Relaxed structures: amorphous SiO2/HfO2 with an oxide layer of 75% Te and 25% B

Each slab has the added oxide between SiO2 below and HfO2 above. Learned potentials melted, quenched and relaxed it. DFT then relaxed only its middle, for up to 12 steps.

A slab (B2Hf24O111Si24Te6), relaxed in r2SCAN:
167
Lattice="10.5 0 0 0 10.5 0 0 0 30" pbc="T T F"
O 3.78 10.468 5.324
O 1.109 0.936 5.403
O 9.047 0.356 5.614
O 6.567 9.819 5.583
O 8.426 7.992 5.741
Si 2.573 0.771 6.084
Si 8.095 9.594 6.115
Si 10.237 1.318 6.238
O 10.096 2.97 6.248
O 6.473 6.124 6.24
Si 5.128 10.182 6.248
O 3.135 2.263 6.422
O 8.878 5.301 6.487
Si 7.968 6.648 6.597
O 5.051 3.951 6.767
O 5.435 1.147 6.93
O 4.681 8.892 7.133
Si 4.541 2.48 7.218
Si 9.962 4.317 7.21
Si 5.628 5.337 7.391
O 0.673 5.413 7.49
O 2.347 10.496 7.519
O 8.275 9.634 7.728
O 10.433 0.871 7.793
O 2.32 7.533 7.908
O 4.578 6.407 7.998
Si 3.906 7.888 8.147
O 7.896 7.128 8.166
Si 0.96 6.769 8.383
O 10.276 7.886 8.371
Si 1.273 0.52 8.623
O 6.603 4.826 8.589
O 9.624 3.639 8.657
Si 8.754 8.41 8.68
O 4.354 2.448 8.825
O 1.864 1.879 9.28
O 2.609 4.349 9.492
Si 3.095 2.821 9.736
O 4.077 8.324 9.694
O 1.113 10.016 9.888
O 1.249 6.497 9.97
Si 9.506 3.894 10.245
Si 6.756 4.643 10.174
O 8.345 8.56 10.229
O 8.322 4.985 10.508
Si 1.729 5.117 10.624
O 6.557 3.093 10.653
O 0.379 4.306 10.938
O 9.078 2.524 10.966
O 5.652 5.484 11.018
Si 4.372 9.002 11.117
O 3.463 10.371 11.139
O 3.524 2.739 11.285
O 5.97 9.059 11.314
Si 1.813 10.377 11.321
Si 7.456 8.389 11.593
Si 7.62 2.416 11.657
O 1.222 1.37 11.751
O 7.39 0.863 11.897
O 2.574 5.105 12.012
O 7.264 6.932 12.274
O 3.81 8.181 12.463
Si 3.335 3.732 12.561
O 1.485 9.462 12.594
O 8.309 9.161 12.72
Te 5.63 5.977 12.921
O 7.633 3.157 13.11
Si 8.172 0.184 13.161
O 4.753 4.188 13.174
O 9.599 0.843 13.521
Te 0.934 1.588 13.605
O 10.458 3.306 13.582
O 2.495 2.954 13.7
Te 3.061 9.117 14.003
O 6.725 5.23 14.33
O 7.159 0.403 14.379
Si 7.334 3.742 14.572
O 1.673 7.988 14.705
O 9.817 8.09 15.052
O 4.347 8.262 15.171
B 0.523 8.667 15.17
Te 0.035 4.166 15.268
O 8.688 4.169 15.455
O 6.687 2.635 15.577
O 7.492 8.462 15.645
O 0.706 9.909 15.743
Si 6.973 1.021 15.851
B 8.706 7.902 15.896
O 0.331 2.569 16.177
O 5.803 0.215 16.583
Hf 5.732 8.639 16.587
O 8.354 0.738 16.72
Hf 10.388 0.665 17.049
O 8.922 7.098 16.964
O 5.972 6.884 17.411
O 1.444 1.142 18.283
Te 2.717 3.425 18.361
O 1.442 5.414 18.442
Hf 7.647 6.633 18.425
O 9.886 9.674 18.38
O 4.495 9.124 18.461
O 6.711 4.774 18.607
O 7.188 8.801 18.606
O 6.868 1.807 18.749
O 9.468 1.828 18.732
O 3.947 4.817 18.747
O 9.201 5.078 18.727
O 1.829 8.713 18.683
O 3.894 1.854 18.792
Te 2.764 6.9 18.869
Hf 8.036 0.098 18.972
Hf 2.958 10.42 19.055
Hf 8.077 3.414 19.215
O 1.577 3.328 19.912
Hf 0.121 5.332 20.089
Hf 5.667 8.698 20.128
Hf 0.239 8.797 20.109
Hf 0.341 1.648 20.215
Hf 5.464 5.077 20.201
Hf 5.465 1.784 20.258
O 6.621 6.868 20.269
O 1.502 6.967 20.356
O 4.111 6.985 20.458
O 9.508 7.093 20.464
O 1.488 10.459 20.527
O 6.656 10.469 20.468
O 9.379 10.492 20.649
O 6.771 3.446 20.719
O 9.584 3.465 20.688
O 4.167 10.481 20.663
O 4.267 3.433 20.771
O 0.089 1.727 22.306
O 5.342 1.727 22.312
O 0.092 5.223 22.304
O 5.341 5.229 22.313
O 0.091 8.724 22.306
O 5.344 8.724 22.311
O 2.816 1.73 22.508
O 8.062 1.728 22.5
O 2.814 5.23 22.507
O 8.064 5.231 22.499
O 2.814 8.731 22.508
O 8.066 8.728 22.5
Hf 3.93 3.481 22.797
Hf 9.179 3.479 22.786
Hf 3.928 6.982 22.798
Hf 9.18 6.979 22.787
Hf 3.93 10.48 22.799
Hf 9.179 10.48 22.788
Hf 1.343 1.728 23.892
Hf 6.596 1.726 23.894
Hf 1.342 5.227 23.893
Hf 6.597 5.229 23.894
Hf 1.341 8.728 23.894
Hf 6.598 8.725 23.894
O 0.049 3.479 24.26
O 2.491 3.479 24.32
O 5.303 3.481 24.269
O 7.743 3.479 24.312
O 0.049 6.979 24.261
O 2.488 6.979 24.321
O 5.302 6.983 24.268
O 7.745 6.977 24.317
O 0.05 10.478 24.261
O 2.49 10.479 24.323
O 5.304 10.478 24.269
O 7.745 10.478 24.316

A slab (B2Hf24O111Si24Te6), relaxed in r2SCAN:
167
Lattice="10.5 0 0 0 10.5 0 0 0 30" pbc="T T F"
O 0.8 4.905 5.4
O 2.121 7.28 5.384
O 0.813 2.128 5.745
O 3.674 9.359 5.689
O 4.831 1.484 5.793
O 10.127 7.461 5.755
O 3.021 3.514 5.861
Si 0.868 6.426 5.968
O 6.137 9.443 6.024
Si 1.425 3.586 6.148
O 0.05 10.174 6.158
Si 4.831 10.38 6.268
Si 3.241 7.932 6.356
Si 4.372 2.923 6.549
O 5.405 4.219 6.534
O 4.287 6.705 6.54
Si 9.913 8.779 6.708
O 6.742 6.724 6.777
Si 0.687 0.964 6.895
O 8.355 8.876 6.938
Si 6.857 8.357 7.02
Si 5.452 5.758 7.147
O 2.126 0.716 7.638
O 1.055 6.288 7.586
O 1.073 3.748 7.724
O 2.691 8.242 7.873
O 4.603 10.493 7.86
O 10.264 1.556 8.119
O 4.023 2.496 8.092
O 0.096 8.623 8.171
Si 3.498 0.993 8.49
Si 1.317 7.613 8.476
O 6.269 8.581 8.506
O 5.309 5.519 8.754
Si 0.381 2.865 8.878
O 9.635 3.39 9.809
O 1.599 2.721 9.93
O 1.348 7.291 10.042
O 3.454 0.772 10.066
Si 6.314 8.577 10.139
Si 5.221 5.849 10.319
O 3.717 6.371 10.494
O 6.299 7.029 10.647
O 4.93 9.22 10.734
O 7.515 9.484 10.8
O 6.025 1.088 10.951
Si 4.626 0.27 11.055
Si 2.259 6.485 11.109
Si 9.299 2.906 11.342
O 5.41 4.56 11.29
O 8.6 1.442 11.379
Si 1.59 3.409 11.4
O 1.584 5.029 11.375
Si 7.362 0.41 11.637
O 0.245 2.821 12.121
O 2.879 2.879 12.14
O 8.476 4.033 12.115
O 2.373 7.419 12.42
O 4.057 0.509 12.55
O 8.744 6.623 12.678
Si 5.308 4.379 12.916
O 10.004 9.115 13.122
O 7.15 0.174 13.226
Si 3.627 1.952 13.223
Si 8.235 5.159 13.262
O 4.994 2.85 13.433
O 4.056 5.3 13.429
O 6.645 5.043 13.518
Si 9.587 7.635 13.638
Te 0.977 10.445 13.627
Si 1.98 7.468 13.977
O 0.48 6.878 14.05
O 2.614 1.476 14.375
O 1.985 9.046 14.467
O 8.984 4.94 14.674
B 4.002 5.798 14.71
Te 5.999 10.268 14.877
O 3.022 6.739 14.969
O 8.73 7.648 15.027
O 0.118 0.481 15.165
O 4.873 5.358 15.644
Te 0.119 2.615 15.729
O 6.272 1.38 15.764
O 7.59 9.707 15.842
O 6.471 7.6 15.855
B 7.785 8.257 16.012
O 8.87 2.256 16.276
Hf 9.227 5.929 16.437
O 4.538 9.968 16.554
O 10.424 4.303 16.782
O 0.503 6.832 16.752
O 7.319 5.323 17.149
Te 3.344 0.737 17.248
Te 5.673 6.433 17.163
O 8.447 7.938 17.233
Hf 7.607 1.172 17.362
O 0.94 2.14 17.354
Te 0.817 8.406 17.658
O 9.211 0.198 18.448
O 2.514 10.09 18.504
O 6.567 10.316 18.462
O 2.288 7.575 18.577
O 4.206 1.625 18.706
O 9.483 5.45 18.735
O 6.841 2.385 18.783
Hf 0.469 3.745 18.763
O 2.44 4.326 18.804
O 6.295 7.78 18.762
Hf 8.01 8.945 19.012
Hf 7.692 4.244 19.061
O 10.07 8.187 19.114
O 5.944 5.239 19.243
O 9.279 2.802 19.445
O 1.205 2.168 20.004
Hf 2.601 5.913 20.105
Hf 5.873 0.821 20.162
Hf 9.954 0.97 20.194
Hf 3.156 2.832 20.272
Hf 2.69 8.949 20.261
O 4.098 7.268 20.441
Hf 9.85 6.595 20.514
Hf 6.11 6.765 20.486
O 8.027 7.615 20.55
O 7.934 0.007 20.707
O 0.754 4.886 20.657
O 4.465 9.901 20.684
O 0.931 10.094 20.738
O 4.014 4.627 20.803
O 7.971 5.101 20.812
O 1.25 7.298 20.798
O 4.63 1.962 21.108
O 2.68 3.315 22.376
O 6.177 3.317 22.378
O 9.679 3.311 22.38
O 2.679 8.563 22.392
O 6.178 8.564 22.392
O 9.678 8.56 22.39
O 2.68 0.589 22.579
O 6.182 0.589 22.581
O 9.68 0.584 22.584
O 2.679 5.841 22.576
O 6.185 5.841 22.581
O 9.682 5.839 22.577
Hf 0.93 4.726 22.862
Hf 4.431 4.729 22.862
Hf 7.932 4.727 22.865
Hf 0.931 9.975 22.875
Hf 4.43 9.976 22.875
Hf 7.929 9.974 22.877
Hf 2.681 2.065 23.961
Hf 6.181 2.065 23.962
Hf 9.681 2.06 23.963
Hf 2.681 7.308 23.971
Hf 6.182 7.31 23.973
Hf 9.682 7.307 23.971
O 0.933 3.355 24.332
O 4.427 3.357 24.332
O 7.926 3.354 24.334
O 0.931 8.602 24.347
O 4.429 8.602 24.347
O 7.926 8.601 24.348
O 0.931 0.917 24.393
O 4.431 0.918 24.392
O 7.931 0.916 24.397
O 0.93 6.161 24.392
O 4.43 6.162 24.391
O 7.936 6.161 24.395

A slab (B2Hf24O111Si24Te6), relaxed in r2SCAN:
167
Lattice="10.5 0 0 0 10.5 0 0 0 30" pbc="T T F"
O 8.537 1.519 5.452
O 7.627 9.33 5.489
O 7.318 6.586 5.554
O 8.149 4.062 5.727
O 9.685 7.836 5.685
O 0.241 3.421 5.795
O 1.026 5.926 5.959
Si 9.214 2.897 6.112
O 5.529 4.662 6.099
Si 8.112 7.9 6.119
Si 7.677 0.293 6.183
O 2.837 4.144 6.347
Si 7.079 5.138 6.289
Si 0.442 7.311 6.537
O 6.146 0.677 6.617
Si 1.261 4.443 6.596
O 1.574 8.473 6.803
Si 4.309 4.074 7.025
O 4.557 2.524 7.337
O 8.451 0.153 7.601
O 9.367 2.627 7.71
O 7.882 7.853 7.74
Si 5.653 1.527 7.936
O 7.405 5.312 7.881
O 10.353 6.924 7.988
O 3.285 7.091 8.101
O 0.984 4.418 8.216
Si 2.449 8.462 8.187
Si 8.473 1.536 8.47
O 7.002 2.208 8.539
O 4.376 4.827 8.46
O 3.362 9.729 8.535
Si 7.291 6.694 8.729
O 5.745 7.101 8.877
Si 4.351 6.326 9.036
O 5.054 0.864 9.266
Si 0.089 7.548 9.472
O 1.472 8.361 9.459
Si 0.763 4.688 9.809
O 9.041 0.919 9.889
Si 3.94 10.402 9.883
O 9.539 8.654 9.995
O 7.937 6.422 10.177
O 0.265 6.173 10.302
O 7.166 9.651 10.376
O 2.185 4.449 10.495
O 10.308 3.67 10.645
O 3.992 6.304 10.59
Si 8.743 9.954 10.553
O 2.8 0.67 10.715
O 4.634 9.332 10.887
O 4.376 3.772 11.42
Si 3.372 5.037 11.385
Si 6.112 9.159 11.51
Si 7.375 6.327 11.717
O 6.592 4.934 11.935
O 6.409 7.627 11.886
Si 1.89 0.484 12.047
O 0.772 1.647 12.022
O 1.185 9.526 12.045
Si 0.118 3.1 12.139
O 6.398 2.234 12.218
O 8.992 9.979 12.182
Si 5.669 3.69 12.369
O 3.035 5.658 12.836
O 8.569 6.326 12.797
O 6.27 10.126 12.827
O 9.208 3.076 12.918
O 1.118 3.955 13.135
Te 10.207 8.824 13.167
O 2.76 0.562 13.396
Si 6.505 1.109 13.384
O 5.152 3.785 13.888
Te 1.501 5.596 14.048
O 7.836 1.37 14.28
Si 8.7 2.748 14.406
O 0.005 10.213 14.395
O 5.311 1.422 14.475
O 6.517 7.126 14.523
Hf 8.459 6.215 14.82
B 4.892 2.838 14.89
O 9.423 7.895 14.924
O 7.934 4.021 15.048
Hf 3.568 0.456 15.143
O 4.449 9.124 15.052
O 3.465 2.582 15.308
O 9.973 2.331 15.409
O 10.342 5.115 15.356
O 2.655 5.228 15.467
Te 5.41 7.726 15.866
O 5.481 3.261 16.137
Hf 10.483 0.504 16.171
O 1.928 0.035 16.478
O 7.605 6.102 16.719
O 6.727 8.932 16.655
Hf 3.477 3.968 16.877
Hf 10.34 3.825 16.963
O 4.356 0.665 17.096
Hf 6.864 4.324 17.145
O 9.053 10.214 17.202
O 8.46 3.134 17.59
O 1.689 3.619 17.612
O 4.824 5.324 17.626
B 5.079 1.603 17.779
Te 8.037 8.376 17.936
O 10.473 1.799 18.098
O 6.385 1.484 18.173
O 10.022 5.416 18.188
Hf 2.84 10.193 18.346
O 4.388 2.629 18.407
Hf 8.483 1.26 18.737
O 4.405 9.148 18.73
O 1.666 8.589 18.821
O 6.701 7.462 19.069
O 6.685 4.5 19.16
O 7.606 9.788 19.225
O 2.841 6.033 19.326
Hf 5.083 5.76 19.605
O 2.324 0.956 19.713
Te 9.242 5.498 19.86
Hf 0.783 2.064 20.067
Hf 5.853 2.481 20.114
Hf 5.783 9.186 20.116
O 7.779 2.281 20.183
Te 1.938 7.371 20.242
O 10.366 7.052 20.323
O 9.948 0.777 20.446
O 10.232 4.009 20.531
O 5.143 0.584 20.595
O 4.686 4.094 20.668
O 4.774 7.496 20.694
O 0.886 2.275 22.299
O 6.134 2.28 22.279
O 0.885 5.78 22.302
O 6.132 5.784 22.281
O 0.886 9.282 22.301
O 6.131 9.291 22.277
O 3.605 2.282 22.483
O 8.859 2.277 22.487
O 3.602 5.784 22.479
O 8.859 5.781 22.489
O 3.602 9.283 22.481
O 8.859 9.28 22.485
Hf 4.722 0.533 22.762
Hf 9.977 0.529 22.782
Hf 4.721 4.034 22.762
Hf 9.974 4.029 22.784
Hf 4.72 7.535 22.76
Hf 9.975 7.531 22.784
Hf 2.141 2.28 23.881
Hf 7.382 2.278 23.868
Hf 2.141 5.781 23.882
Hf 7.382 5.782 23.868
Hf 2.141 9.281 23.882
Hf 7.382 9.282 23.866
O 6.09 0.538 24.238
O 6.089 4.035 24.235
O 6.089 7.54 24.231
O 0.846 0.533 24.259
O 3.29 0.53 24.299
O 8.532 0.528 24.3
O 0.844 4.03 24.258
O 3.288 4.033 24.297
O 8.528 4.028 24.299
O 0.845 7.532 24.259
O 3.289 7.531 24.298
O 8.529 7.532 24.302

A slab (B2Hf24O111Si24Te6), relaxed in r2SCAN:
167
Lattice="10.5 0 0 0 10.5 0 0 0 30" pbc="T T F"
O 0.289 7.352 5.444
O 8.168 8.371 5.442
O 7.539 0.433 5.602
O 2.95 8.216 5.649
O 5.524 9.154 5.574
O 8.546 5.795 5.652
O 7.878 3.098 5.978
Si 9.219 7.242 5.977
Si 7.068 9.426 6.044
O 3.415 0.221 6.304
O 10.325 4.081 6.349
Si 4.06 9.236 6.303
O 9.895 1.526 6.371
Si 1.636 7.568 6.37
Si 8.265 1.59 6.479
O 1.94 2.366 6.497
Si 8.732 4.411 6.47
Si 0.412 2.685 6.914
O 2.099 6.208 7.143
Si 2.875 1.327 7.348
O 9.375 7.399 7.594
O 1.203 8.597 7.56
O 7.112 9.356 7.676
O 4.313 8.902 7.854
O 4.19 2.051 7.994
O 8.316 4.594 8.014
O 7.849 1.303 8.058
O 9.588 9.929 8.308
Si 10.303 8.498 8.357
O 1.874 0.763 8.538
O 0.317 2.795 8.543
O 5.764 4.244 8.543
O 3.12 4.274 8.568
Si 2.657 5.803 8.618
Si 8.041 10.284 8.643
Si 4.426 3.384 8.897
O 3.954 6.67 9.073
Si 7.22 4.58 9.183
Si 4.054 8.27 9.296
Si 1.038 1.733 9.581
O 1.43 5.9 9.677
O 7.334 6.065 9.867
O 10.45 8.088 9.903
O 2.683 8.775 10.037
O 7.636 10.085 10.16
O 5.213 8.684 10.344
O 7.588 3.535 10.377
O 10.383 1.075 10.536
O 4.526 3.067 10.466
O 2.138 2.21 10.682
Si 0.527 6.775 10.675
O 4.274 0.558 11.053
O 9.72 6 11.2
Si 8.115 6.339 11.267
Si 3.629 2.035 11.35
Si 2.252 8.771 11.611
Si 7.737 9.459 11.639
Si 4.893 9.681 11.601
O 7.895 7.861 11.714
O 1.483 7.354 11.872
Si 10.448 0.404 12.022
Si 7.557 3.678 11.998
O 1.27 9.972 12.004
O 7.515 5.279 12.341
O 9.058 10.102 12.309
O 6.318 9.825 12.378
O 3.66 8.958 12.455
O 6.259 2.908 12.579
O 8.875 3.015 12.612
O 3.663 2.316 12.917
O 0.129 1.347 13.33
Si 9.671 2.53 13.937
Te 5.077 3.468 13.979
O 0.191 3.737 14.417
O 1.361 8.594 14.481
O 0.322 6.526 14.719
B 1.496 7.214 14.653
O 2.703 6.616 14.75
O 6.697 4.096 14.94
O 5.045 6.438 14.935
B 3.949 7.159 15.021
O 5.33 1.997 15.16
O 8.742 2.117 15.169
Te 2.644 9.772 15.273
O 4.049 8.517 15.412
Te 8.412 9.09 15.57
Te 10.301 5.004 15.796
O 7.603 7.407 15.886
Hf 6.422 5.768 16.274
Hf 7.152 2.425 16.436
O 7.439 10.491 16.405
O 4.735 4.305 16.848
O 1.321 4.67 16.753
O 1.948 9.55 16.943
Te 3.822 2.585 17.054
O 7.814 4.347 17.085
O 9.475 9.071 17.083
O 5.42 1.98 17.791
O 5.86 6.338 18.037
O 7.793 1.825 18.311
O 2.93 1.106 18.547
Hf 8.378 10.28 18.516
O 3.088 3.576 18.595
O 10.088 6.043 18.596
O 6.329 9.83 18.62
O 10.312 0.603 18.705
O 10.114 3.465 18.668
O 2.878 6.077 18.66
Hf 1.245 4.76 18.929
Hf 1.566 10.157 18.896
Hf 4.776 4.978 19.036
Hf 8.485 4.645 19.095
O 6.569 4.118 19.311
O 3.689 8.965 19.478
O 8.714 8.727 19.699
O 1.165 8.427 19.818
Te 5.475 9.238 20.114
Hf 10.06 2.057 20.201
Hf 6.652 2.278 20.166
Hf 2.849 7.224 20.247
Hf 9.894 7.317 20.219
Hf 3.025 2.188 20.279
O 1.343 3.284 20.413
O 4.741 3.157 20.479
O 8.263 0.742 20.578
O 8.452 3.25 20.597
O 5.005 0.555 20.652
O 1.433 0.698 20.698
O 1.239 5.972 20.685
O 8.469 5.954 20.658
O 4.568 6.127 20.663
O 3.064 1.941 22.356
O 6.56 1.938 22.355
O 10.063 1.936 22.355
O 3.056 7.189 22.351
O 6.563 7.187 22.353
O 10.066 7.186 22.353
O 3.062 4.663 22.546
O 6.563 4.661 22.546
O 10.063 4.658 22.542
O 3.063 9.915 22.547
O 6.563 9.911 22.545
O 10.063 9.911 22.544
Hf 1.314 0.531 22.838
Hf 4.814 0.532 22.839
Hf 8.313 0.529 22.837
Hf 1.312 5.781 22.835
Hf 4.812 5.779 22.834
Hf 8.315 5.778 22.835
Hf 3.062 3.196 23.939
Hf 6.562 3.193 23.938
Hf 10.063 3.194 23.937
Hf 3.061 8.443 23.935
Hf 6.562 8.444 23.934
Hf 10.063 8.443 23.936
O 1.313 1.903 24.31
O 4.813 1.904 24.311
O 8.312 1.902 24.307
O 1.312 7.152 24.308
O 4.809 7.154 24.302
O 8.315 7.152 24.305
O 1.31 4.345 24.364
O 4.812 4.345 24.364
O 8.314 4.344 24.365
O 1.311 9.594 24.365
O 4.813 9.594 24.364
O 8.312 9.593 24.364

A slab (B2Hf24O111Si24Te6), relaxed in r2SCAN:
167
Lattice="10.5 0 0 0 10.5 0 0 0 30" pbc="T T F"
O 8.62 4.161 5.404
O 5.714 4.137 5.596
O 0.747 5.16 5.562
O 2.702 7.331 5.689
O 5.277 7.773 5.876
O 3.892 2.138 6.024
O 7.341 6.293 6.013
Si 7.195 4.681 6.074
Si 10.064 4.243 6.223
O 3.81 9.864 6.201
O 3.202 4.806 6.312
Si 2.022 5.938 6.279
Si 4.367 3.67 6.447
Si 3.845 8.242 6.444
O 0.061 2.708 6.573
Si 6.628 7.547 6.73
O 7.486 8.92 6.662
O 9.301 0.423 6.842
Si 3.911 0.792 6.982
Si 8.727 9.537 7.493
O 7.202 4.192 7.612
O 9.757 8.275 7.575
Si 9.943 1.676 7.697
O 9.688 4.899 7.675
O 1.394 6.51 7.661
O 2.667 0.768 7.992
O 5.21 1.019 7.978
O 4.679 3.568 8.036
O 3.847 7.892 8.048
O 6.277 7.185 8.296
Si 0.535 7.675 8.382
Si 8.517 4.153 8.532
O 8.979 2.593 8.648
O 1.433 8.998 8.626
O 0.371 0.977 8.828
O 8.257 10.079 8.944
Si 1.675 0.043 9.029
Si 5.148 2.332 8.964
Si 4.896 7.31 9.154
O 6.576 2.396 9.73
O 10.483 7.147 9.799
O 4.254 5.975 9.861
O 8.358 4.774 10.013
O 4.061 2.244 10.146
O 5.155 8.352 10.384
O 2.216 0.138 10.524
Si 8.339 9.704 10.509
O 8.137 8.086 10.822
Si 9.776 7.916 11.039
O 9.936 9.573 10.983
Si 7.027 1.863 11.199
O 7.424 0.295 11.265
O 2.001 5.733 11.375
Si 3.622 5.684 11.355
Si 8.714 4.272 11.515
Si 4.237 2.613 11.711
O 8.344 2.688 11.668
O 4.07 4.212 11.895
O 10.272 4.492 11.864
Si 4.811 8.344 11.992
Si 2.632 0.155 12.078
O 5.762 2.192 12.176
O 4.127 6.896 12.299
O 10.344 7.115 12.306
O 3.823 9.582 12.279
Si 0.716 5.727 12.365
O 3.168 1.675 12.478
O 7.796 5.062 12.599
O 6.092 8.53 12.956
O 1.426 10.256 13.042
Te 10.266 0.954 13.932
O 1.108 5.578 13.898
O 8.991 10.102 14.192
Te 7.266 4.285 14.307
O 5.908 5.555 14.454
Te 6.578 7.886 14.746
B 1.645 5.071 15.044
O 2.953 4.673 15.087
O 9.234 1.995 15.213
Te 1.982 9.264 15.228
O 8.531 5.15 15.316
O 4.823 7.672 15.317
O 3.494 10.34 15.438
O 0.772 0.287 15.469
O 6.561 9.626 15.635
Hf 8.171 0.472 16.046
Te 3.27 2.818 16.09
O 4.983 3.694 16.079
O 0.821 4.923 16.124
Hf 4.814 5.807 16.424
O 6.567 1.517 16.537
O 6.652 6.584 16.861
Hf 4.992 10.415 16.908
O 3.145 6.62 17.04
O 1.623 8.698 16.977
Hf 8.453 5.881 17.319
O 9.545 7.496 17.334
B 1.258 4.549 17.388
O 4.164 1.748 17.48
O 2.297 3.616 17.537
O 8.826 0.01 17.768
O 7.801 3.862 17.866
Hf 6.043 2.961 17.959
O 3.82 9.199 17.997
Si 2.832 7.848 18.082
O 5.066 4.801 18.354
O 0.607 4.989 18.462
O 0.862 0.07 18.639
O 6.022 10.227 18.563
Hf 10.262 8.714 18.74
O 1.522 7.575 19.049
O 8.248 5.791 19.313
O 3.917 7.299 19.335
O 8.255 8.748 19.392
Hf 7.782 0.288 19.616
O 6.807 2.162 19.586
O 9.347 1.989 19.753
Te 0.585 1.141 20.122
Hf 8.228 3.808 20.085
Hf 4.772 9.103 20.085
Hf 4.79 5.693 20.208
Hf 0.985 5.905 20.266
O 10.093 7.375 20.428
O 6.039 7.283 20.536
O 2.872 5.193 20.717
Hf 8.037 7.314 20.674
O 9.902 10.222 20.692
O 6.482 4.618 20.788
O 9.972 4.632 20.82
O 3.199 9.942 20.758
O 6.477 9.99 20.895
O 1.185 3.294 22.42
O 4.684 3.299 22.417
O 8.192 3.294 22.419
O 1.189 8.543 22.427
O 4.688 8.548 22.425
O 8.197 8.543 22.428
O 1.184 0.571 22.623
O 4.686 0.573 22.617
O 8.189 0.57 22.621
O 1.187 5.822 22.62
O 4.688 5.826 22.613
O 8.189 5.822 22.617
Hf 2.938 4.711 22.901
Hf 6.437 4.712 22.9
Hf 9.938 4.709 22.905
Hf 2.935 9.96 22.91
Hf 6.436 9.96 22.909
Hf 9.938 9.957 22.914
Hf 1.185 2.049 24.008
Hf 4.685 2.049 24.002
Hf 8.187 2.046 24.006
Hf 1.188 7.294 24.012
Hf 4.69 7.296 24.007
Hf 8.191 7.293 24.011
O 2.936 0.903 24.432
O 6.434 0.903 24.43
O 9.935 0.901 24.436
O 2.935 3.344 24.376
O 6.434 3.343 24.372
O 9.936 3.342 24.381
O 2.942 6.149 24.429
O 6.438 6.149 24.428
O 9.937 6.147 24.433
O 2.937 8.592 24.384
O 6.439 8.591 24.381
O 9.941 8.59 24.39
